Relaxed structures from a DFT study of these cases:
- an O vacancy with added N near the interface of amorphous Al2O3 on amorphous InGaZn4O7
- an O vacancy near the interface of amorphous Al2O3 on amorphous InGaZn4O7

They can include metastable forms and reference structures, such as a clean host or a free molecule. Learned potentials proposed many of the starting structures, and made any amorphous part.

A periodic cell (Al52Ga11In11NO154Zn44, net moment 1 μB), relaxed in HSE06:
273
Lattice="11 0 0 0 11 0 0 0 25.5228" pbc="T T T"
Al 3.617 1.349 0.036
Zn 3.568 4.392 0.036
Zn 0.556 1.345 0.184
O 5.516 3.885 0.164
O 8.562 7.763 0.166
Al 10.69 4.59 0.33
Zn 2.237 6.98 0.367
Zn 10.518 7.911 0.421
Zn 5.09 8.636 0.366
Ga 6.642 0.5 0.495
O 7.001 9.731 0.566
In 7.575 5.827 0.662
O 3.202 8.846 0.77
Zn 8.62 2.293 1.415
O 2.998 5.615 1.421
O 6.012 7.203 1.415
O 3.959 1.861 1.692
O 10.437 1.556 1.826
O 6.869 1.361 2.101
O 7.775 3.978 2.059
O 10.873 4.479 2.112
O 0.874 7.603 2.092
In 7.75 8.452 2.102
In 5.723 3.196 2.261
Zn 4.465 6.522 2.377
O 8.654 6.584 2.544
Zn 1.368 5.701 2.572
Zn 2.373 8.903 2.612
Zn 10.725 10.897 2.795
O 9.542 9.359 2.937
O 1.685 10.685 3.043
Ga 3.06 0.962 3.05
Zn 0.339 2.795 3.154
O 4.874 4.873 3.305
Zn 10.497 7.698 3.538
In 8.944 4.824 3.634
O 3.799 7.913 3.62
O 6.961 9.581 3.625
O 4.405 0.015 3.845
O 2.183 2.449 3.795
Zn 6.311 0.643 3.854
O 5.553 2.542 4.359
O 1.965 5.462 4.445
Zn 5.297 8.936 4.436
In 3.444 3.857 4.637
Ga 8.643 10.004 4.583
O 10.216 3.396 4.684
O 10.276 0.154 4.781
Zn 5.763 5.708 4.832
O 0.925 8.374 4.867
O 9.969 6.299 5.014
Zn 2.612 7.313 5.079
Zn 1.015 10.318 5.202
O 7.588 5.013 5.28
O 7.675 0.416 5.351
O 6.349 7.362 5.551
Zn 4.261 0.46 5.733
In 0.393 4.827 5.736
O 8.929 8.618 5.76
Zn 9.422 1.533 5.937
Ga 8.125 6.858 5.9
O 4.647 4.635 6.085
O 2.409 0.216 6.212
In 6.451 3.213 6.184
O 5.101 9.736 6.195
In 10.739 7.929 6.596
O 1.811 3.58 6.675
O 3.245 7.727 6.852
Zn 6.639 10.802 6.913
O 5.375 1.452 7.022
Zn 1.523 1.657 7.04
O 8.19 2.446 7.145
Zn 5.32 8.125 7.225
O 0.566 6.155 7.42
O 0.732 9.463 7.49
Zn 2.759 9.582 7.463
O 10.705 1.464 7.601
O 8.747 6.912 7.72
Zn 4.695 5.114 7.972
O 6.264 4.04 8.19
Zn 2.328 6.785 8.244
Zn 9.709 2.854 8.549
Ga 1.982 3.83 8.53
O 5.615 6.755 8.527
O 6.781 9.657 8.457
Zn 4.242 1.176 8.582
Zn 0.044 10.826 8.659
Zn 6.999 2.362 8.807
Zn 7.324 5.626 8.83
O 2.564 2.115 8.9
O 3.84 10.295 8.927
Zn 10.265 5.715 8.966
O 3.127 5.119 9.114
In 8.341 8.514 9.134
O 8.8 4.464 9.342
O 0.409 4.005 9.427
O 9.517 10.119 9.713
O 5.689 1.401 9.937
O 2.37 7.734 9.866
O 8.571 2.037 10.079
Zn 5.72 10.242 10.098
O 10.473 7.113 10.283
O 1.183 10.96 10.263
O 7.556 7.088 10.405
Zn 5.546 7.274 10.389
In 2.862 9.607 10.699
Ga 8.581 0.37 10.833
In 2.152 1.684 10.988
Ga 8.434 3.667 11.109
Ga 1.108 7.261 11.083
Zn 3.489 5.097 11.229
O 4.782 8.839 11.238
Ga 5.41 2.461 11.402
O 6.617 3.877 11.364
Zn 0.422 4.391 11.39
Zn 10.8 9.964 11.419
O 7.184 10.402 11.388
O 3.71 3.172 11.497
Zn 8.997 6.948 11.728
O 3.485 0.306 11.837
O 9.611 4.915 11.843
O 4.971 6.132 11.93
O 1.729 5.758 12.051
O 1.22 8.812 12.059
O 9.807 0.426 12.18
O 0.742 2.652 12.172
O 9.413 8.643 12.649
Zn 6.481 5.283 12.783
O 8.468 2.625 12.902
Zn 4.772 7.838 12.967
Zn 7.766 9.594 13.037
O 5.631 1.633 13.144
Ga 10.2 1.972 13.141
Al 4.127 0.525 13.434
O 8.011 6.224 13.613
Zn 0.002 8.59 13.728
Zn 9.679 5.264 13.79
O 3.064 7.493 13.881
Al 2.017 6.06 14.023
Ga 7.12 2.418 14.124
Zn 4.317 3.243 14.104
O 6.371 8.329 14.108
Zn 1.581 2.683 14.166
O 2.734 4.42 14.242
O 0.224 6.638 14.203
O 3.199 1.647 14.311
O 4.251 9.969 14.343
O 0.22 1.231 14.428
O 10.534 3.715 14.414
O 6.191 4.066 14.351
O 7.212 10.657 14.616
N 1.204 9.595 14.908
Al 7.591 7.306 14.969
Al 2.922 8.864 14.959
Al 5.811 9.755 15.255
Al 0.309 0.059 15.649
O 7.78 1.9 15.793
O 9.072 7.822 15.833
Al 8.078 0.192 16.021
O 4.346 5.69 16.023
O 1.817 6.02 15.978
Al 0.182 6.729 16.024
O 9.665 10.453 16.011
Al 10.768 3.798 16.127
Al 5.898 4.784 16.065
O 4.591 3.249 16.174
Al 2.961 4.45 16.154
O 6.808 6.39 16.225
O 1.496 3.271 16.277
O 5.333 0.164 16.565
O 10.113 5.442 16.599
O 3.229 8.378 16.614
O 6.389 8.912 16.708
O 7.393 4.177 16.996
O 0.356 8.231 17.023
Al 9.728 8.971 16.969
Al 4.84 1.786 17.12
O 0.806 0.617 17.157
O 9.836 2.92 17.261
Al 3.517 6.496 17.418
Al 7.958 2.557 17.538
Al 1.616 2.038 17.568
Al 8.565 5.367 17.559
O 7.713 0.023 17.765
Al 6.422 7.457 17.792
Al 1.94 8.647 17.826
O 3.278 1.532 17.941
O 3.06 4.739 17.94
Al 6.071 10.246 17.99
O 6.163 2.349 18.215
O 5.027 6.557 18.442
O 7.785 6.606 18.565
O 2.411 7.195 18.634
O 9.479 9.429 18.669
O 2.213 10.037 18.825
O 1.094 2.978 18.954
O 8.79 1.908 19.092
Al 10.193 3.086 19.113
O 9.169 4.589 19.118
O 5.967 8.819 19.078
Al 8.935 0.146 19.24
Al 3.323 0.339 19.247
O 5.08 0.136 19.33
Al 2.51 4.212 19.503
Al 5.737 3.108 19.726
O 3.942 3.119 20.108
O 6.45 4.7 20.064
O 1.131 5.313 20.087
Al 5.189 5.938 20.085
O 0.723 8.419 20.148
Al 9.996 8.516 20.072
Al 8.174 5.638 20.159
O 10.665 0.255 20.267
Al 2.018 6.971 20.341
Al 1.171 10.152 20.415
O 9.32 7.011 20.473
O 3.568 5.583 20.64
Al 5.04 8.646 20.574
O 7.755 10.812 20.563
O 2.438 0.419 20.781
Al 6.103 0.35 20.863
O 10.522 3.032 20.952
O 3.311 8.339 20.979
O 5.902 2.073 21.148
O 5.854 7.162 21.194
Al 0.564 4.363 21.425
Al 10.741 1.429 21.67
O 9.518 9.195 21.652
O 5.298 9.99 21.66
Al 4.257 2.637 21.846
O 2.184 3.768 22.041
O 8.37 5.556 22.029
O 1.838 6.649 22.144
Al 9.026 7.302 22.196
Al 8.405 10.494 22.23
O 0.944 10.081 22.356
O 9.234 1.133 22.529
Al 3.281 5.339 22.509
Al 2.345 0.322 22.573
Al 2.979 8.07 22.749
O 3.954 1.151 22.762
O 4.712 4.083 22.82
O 1.068 1.621 22.927
O 6.835 0.329 22.993
O 10.784 4.822 22.962
O 7.631 7.937 23.011
Al 5.974 7.219 23.085
O 4.213 6.827 23.161
Al 8.954 4.59 23.342
O 10.438 7.498 23.271
O 7.556 3.385 23.401
Al 10.614 9.314 23.366
Al 5.065 10.569 23.381
Al 7.897 1.665 23.547
O 3.254 9.851 23.48
Al 0.821 6.361 23.652
Al 1.645 3.27 23.766
O 8.962 9.951 23.894
Al 6.041 4.22 24.003
O 2.276 5.092 24.084
O 5.751 8.87 24.084
O 6.535 5.881 24.215
O 1.941 7.872 24.219
Al 7.698 8.893 24.55
O 3.011 2.737 24.76
Al 2.119 9.575 24.998
O 5.045 0.416 25.075
O 0.39 3.168 25.089
O 9.076 4.747 25.122
O 0.298 9.542 25.075
O 8.013 1.476 25.269
O 0.345 6.158 25.418
O 2.173 0.323 25.499

A periodic cell (Al52Ga11In11NO154Zn44, charge -1), relaxed in HSE06:
273
Lattice="11 0 0 0 11 0 0 0 25.5228" pbc="T T T"
Al 3.612 1.353 0.036
Zn 3.57 4.402 0.024
Zn 0.553 1.345 0.188
O 5.517 3.887 0.16
O 8.561 7.77 0.165
Al 10.694 4.594 0.322
Zn 2.239 6.984 0.358
Zn 10.519 7.918 0.41
Zn 5.086 8.638 0.354
Ga 6.641 0.506 0.487
O 6.999 9.737 0.561
In 7.575 5.83 0.655
O 3.2 8.849 0.763
Zn 8.621 2.289 1.426
O 2.998 5.62 1.417
O 6.007 7.207 1.409
O 3.958 1.862 1.694
O 10.437 1.552 1.833
O 6.864 1.359 2.1
O 7.775 3.976 2.059
O 10.875 4.482 2.106
O 0.869 7.606 2.095
In 7.749 8.456 2.095
In 5.72 3.197 2.257
Zn 4.463 6.526 2.374
O 8.641 6.583 2.54
Zn 1.367 5.708 2.57
Zn 2.369 8.909 2.608
Zn 10.745 10.894 2.815
O 9.538 9.366 2.932
O 1.69 10.687 3.016
Ga 3.054 0.959 3.05
Zn 0.34 2.798 3.149
O 4.869 4.875 3.302
Zn 10.493 7.707 3.547
In 8.941 4.826 3.634
O 3.793 7.914 3.618
O 6.952 9.579 3.618
O 2.182 2.452 3.792
O 4.401 0.019 3.851
Zn 6.301 0.646 3.855
O 5.556 2.548 4.357
O 1.964 5.46 4.443
Zn 5.295 8.928 4.441
In 3.441 3.855 4.639
Ga 8.631 10.003 4.574
O 10.212 3.391 4.679
O 10.267 0.149 4.789
Zn 5.756 5.703 4.833
O 0.906 8.361 4.882
O 9.97 6.284 5.01
Zn 2.601 7.32 5.079
O 7.667 0.413 5.349
O 7.583 5.015 5.281
Zn 0.954 10.289 5.318
O 6.334 7.358 5.555
Zn 4.252 0.445 5.742
In 0.393 4.817 5.735
O 8.923 8.602 5.727
Zn 9.419 1.531 5.942
Ga 8.109 6.857 5.901
O 4.645 4.63 6.087
O 2.406 0.209 6.227
In 6.447 3.204 6.19
O 5.111 9.733 6.196
In 10.709 7.897 6.615
O 1.815 3.577 6.675
O 3.242 7.733 6.849
Zn 6.641 10.803 6.923
O 5.369 1.447 7.023
Zn 1.533 1.655 7.06
O 8.185 2.439 7.146
Zn 5.327 8.137 7.247
O 0.563 6.136 7.424
O 0.697 9.487 7.44
Zn 2.747 9.572 7.489
O 10.706 1.462 7.598
O 8.759 6.932 7.712
Zn 4.7 5.113 7.977
O 6.267 4.038 8.189
Zn 2.334 6.767 8.233
Ga 1.985 3.827 8.537
O 5.622 6.752 8.535
O 6.781 9.642 8.458
Zn 4.246 1.167 8.595
Zn 9.715 2.848 8.557
Zn 0.045 10.828 8.674
Zn 7.004 2.37 8.823
O 2.567 2.11 8.897
Zn 7.326 5.624 8.851
O 3.838 10.288 8.931
Zn 10.27 5.698 8.993
O 3.13 5.118 9.107
In 8.351 8.517 9.166
O 8.798 4.456 9.336
O 0.411 3.991 9.432
O 9.525 10.125 9.716
O 2.341 7.756 9.824
O 5.698 1.39 9.942
O 8.575 2.034 10.078
Zn 5.729 10.238 10.117
O 10.46 7.125 10.272
O 1.185 10.964 10.263
O 7.565 7.08 10.417
Zn 5.555 7.269 10.404
In 2.862 9.601 10.719
Ga 8.598 0.373 10.849
In 2.151 1.681 10.999
Ga 8.435 3.655 11.127
Ga 1.103 7.266 11.069
O 4.787 8.836 11.236
Zn 3.491 5.095 11.258
Ga 5.407 2.452 11.412
O 6.613 3.874 11.351
Zn 0.432 4.376 11.412
O 7.215 10.372 11.384
O 3.71 3.17 11.472
Zn 10.812 9.965 11.468
O 3.5 0.312 11.832
O 9.616 4.909 11.832
Zn 9.011 6.966 11.758
O 4.977 6.135 11.935
O 1.731 5.759 12.018
O 1.249 8.808 12.037
O 9.825 0.445 12.187
O 0.752 2.642 12.19
O 9.467 8.658 12.665
Zn 6.485 5.279 12.785
O 8.45 2.601 12.886
Zn 4.767 7.851 12.992
O 5.63 1.622 13.141
Zn 7.81 9.594 13.057
Ga 10.198 1.981 13.188
Al 4.121 0.504 13.445
O 8.019 6.227 13.592
Zn 9.704 5.285 13.784
Zn 0.069 8.664 13.798
O 3.069 7.488 13.872
Al 2.005 6.075 14.029
Ga 7.114 2.406 14.124
Zn 4.313 3.251 14.129
O 6.398 8.327 14.102
Zn 1.583 2.645 14.195
O 2.722 4.424 14.233
O 0.213 6.609 14.171
O 3.217 1.648 14.318
O 6.193 4.062 14.349
O 4.268 9.948 14.33
O 10.485 3.685 14.39
O 0.201 1.239 14.48
O 7.221 10.661 14.616
Al 7.614 7.302 14.961
Al 2.867 8.864 14.972
N 1.206 9.497 15.08
Al 5.817 9.746 15.246
Al 0.374 10.985 15.644
O 7.778 1.899 15.788
O 9.1 7.813 15.815
Al 8.104 0.19 16.019
O 4.351 5.692 16.014
O 1.802 6.041 15.959
Al 0.15 6.751 16.008
O 9.673 10.444 16.037
Al 10.739 3.775 16.101
Al 2.933 4.493 16.148
Al 5.895 4.78 16.069
O 4.597 3.253 16.18
O 6.825 6.383 16.214
O 1.481 3.296 16.27
O 10.088 5.418 16.54
O 5.321 0.157 16.559
O 3.313 8.334 16.617
O 6.425 8.917 16.702
O 7.378 4.169 17.014
Al 9.759 8.956 16.976
Al 4.83 1.781 17.113
O 0.766 0.657 17.162
O 0.261 8.056 17.245
O 9.818 2.92 17.263
Al 3.548 6.54 17.411
Al 7.946 2.541 17.54
Al 8.573 5.357 17.541
Al 1.602 2.055 17.557
Al 1.919 8.633 17.722
O 7.699 0.062 17.764
Al 6.444 7.459 17.781
O 3.264 1.532 17.929
O 3.059 4.771 17.929
Al 6.074 10.245 17.971
O 6.149 2.337 18.22
O 5.059 6.55 18.436
O 7.801 6.603 18.552
O 2.446 7.235 18.637
O 9.453 9.45 18.676
O 2.168 10.013 18.78
O 1.095 3.003 18.949
O 8.783 1.922 19.108
Al 10.192 3.091 19.104
O 9.187 4.6 19.113
O 5.984 8.822 19.072
Al 8.928 0.156 19.232
Al 3.291 0.301 19.197
O 5.052 0.114 19.308
Al 2.511 4.237 19.483
Al 5.731 3.119 19.718
O 3.94 3.142 20.096
O 6.46 4.703 20.067
O 1.14 5.33 20.088
Al 8.184 5.641 20.145
Al 5.2 5.944 20.081
Al 9.993 8.516 20.052
O 0.713 8.415 20.208
O 10.662 0.261 20.266
Al 2.013 7.002 20.325
Al 1.159 10.146 20.388
O 9.314 7.017 20.469
O 3.583 5.595 20.64
Al 5.046 8.656 20.563
O 7.743 10.833 20.561
O 2.44 0.395 20.753
Al 6.082 0.355 20.816
O 10.527 3.037 20.949
O 3.322 8.355 20.982
O 5.884 2.071 21.135
O 5.859 7.172 21.193
Al 0.574 4.365 21.413
O 9.503 9.2 21.645
Al 10.74 1.432 21.663
O 5.311 10.001 21.653
Al 4.239 2.648 21.83
O 2.195 3.77 22.038
O 8.377 5.559 22.025
O 1.85 6.655 22.14
Al 9.026 7.312 22.187
Al 8.395 10.505 22.222
O 0.936 10.099 22.36
Al 2.342 0.321 22.549
O 9.235 1.139 22.53
Al 3.285 5.349 22.497
O 3.943 1.158 22.748
Al 2.986 8.075 22.743
O 4.713 4.084 22.817
O 1.073 1.631 22.914
O 6.839 0.333 23.02
O 10.795 4.823 22.957
O 7.633 7.933 23.018
Al 5.976 7.223 23.08
O 4.217 6.832 23.165
Al 8.963 4.593 23.333
O 10.439 7.504 23.266
O 7.561 3.388 23.401
Al 10.61 9.322 23.353
Al 5.069 10.584 23.37
O 3.257 9.858 23.474
Al 7.902 1.668 23.552
Al 0.826 6.369 23.641
Al 1.647 3.272 23.759
O 8.961 9.956 23.889
Al 6.043 4.221 23.995
O 2.28 5.097 24.08
O 5.752 8.877 24.078
O 6.533 5.882 24.215
O 1.943 7.879 24.213
Al 7.697 8.901 24.544
O 3.008 2.741 24.762
Al 2.117 9.582 24.987
O 5.041 0.425 25.071
O 0.39 3.168 25.085
O 9.081 4.755 25.115
O 0.296 9.545 25.069
O 8.019 1.485 25.276
O 0.348 6.163 25.412
O 2.17 0.326 25.499
